Computed properties of Hf3Sb2S3 (P-62m)

This crystal was modelled from Hf3P2S3 (P-62m; itself a randomly generated crystal) by replacing P by Sb.

How was it computed?
VASP relaxed the cell in PBEsol, with PBE PAW potentials (S, Sb, Hf_pv), a 520 eV cutoff, Gaussian smearing of 0.1 eV. A copy was also relaxed with the machine-learned potential PET-OMAD-S.

Computing times, on virtual CPUs of a shared server
Method | k-points | One run
PBEsol (VASP) | 6×6×10 | 3 min on 1 CPU
PET-OMAD-S | n/a | under 1 s on 1 CPU
One run is the wall time to compute the 8-atom cell from scratch, at fixed geometry with those k-points, plus any analysis of its bands, orbitals and charges, which differs between methods.

The formation energy's elemental references include the S8 molecule.

Where are the atoms?
The crystal is hexagonal (P-62m). Its primitive cell in extended XYZ format, in Å:
8
Lattice="3.6089 6.2507 0 3.6089 -6.2507 0 0 0 -3.9301" pbc="T T T"
Sb 3.609 -2.084 0
Sb 3.609 2.084 0
S 5.371 0 -1.965
S 0.923 -1.599 -1.965
S 0.923 1.599 -1.965
Hf 2.205 -3.82 -1.965
Hf 2.807 0 -1.965
Hf 2.205 3.82 -1.965

Hf has 3 S at 2.47 to 2.56 and 4 Sb at 2.97 Å.

What does the calculation predict?
Property | Method and value
Formation energy (eV/atom) | PBEsol gives −0.991, PET-OMAD-S gives −1.025
Volume per atom (Å³) | PBEsol gives 22.16, PET-OMAD-S gives 22.20
Bulk modulus (GPa) | PET-OMAD-S gives 94

It has no band gap in PBEsol.

What is known of its stability?
At 0 K, PET-OMAD-S finds a vibration that is very soft or unstable.